Relaxed structures: Fm-3m La(110) on Pnma PtSi(101)

3 cells of La(110) on 2 of PtSi(101), with [1-10] along [010]; the film is strained by +3.6% and −2.9% in the plane and −1.1% along its normal. The learned potential PET-MAD placed the film on the substrate, for up to three pairs of terminations. DFT then relaxed up to 6 Å on each side of the interface, with the rest of the substrate held and the rest of the film rigid, and the same atoms of each slab alone.

The strained slab of Fm-3m La(110) alone (La21), relaxed in r2SCAN+rVV10:
21
Lattice="3.6061 0 0 0 16.3295 0 0 0 24" pbc="T T F"
La 1.05 10.409 6.736
La 1.051 16.002 6.733
La 1.056 5.04 6.763
La 2.854 13.206 8.247
La 2.856 2.325 8.357
La 2.857 7.757 8.36
La 2.86 10.539 10.13
La 2.861 15.878 10.131
La 2.863 5.042 10.154
La 1.067 2.329 11.908
La 1.067 7.772 11.908
La 1.067 13.216 11.908
La 2.873 5.053 13.731
La 2.873 10.496 13.731
La 2.873 15.939 13.731
La 1.054 2.309 15.552
La 1.054 7.753 15.552
La 1.054 13.196 15.552
La 2.868 5.024 17.117
La 2.868 10.467 17.117
La 2.868 15.91 17.117
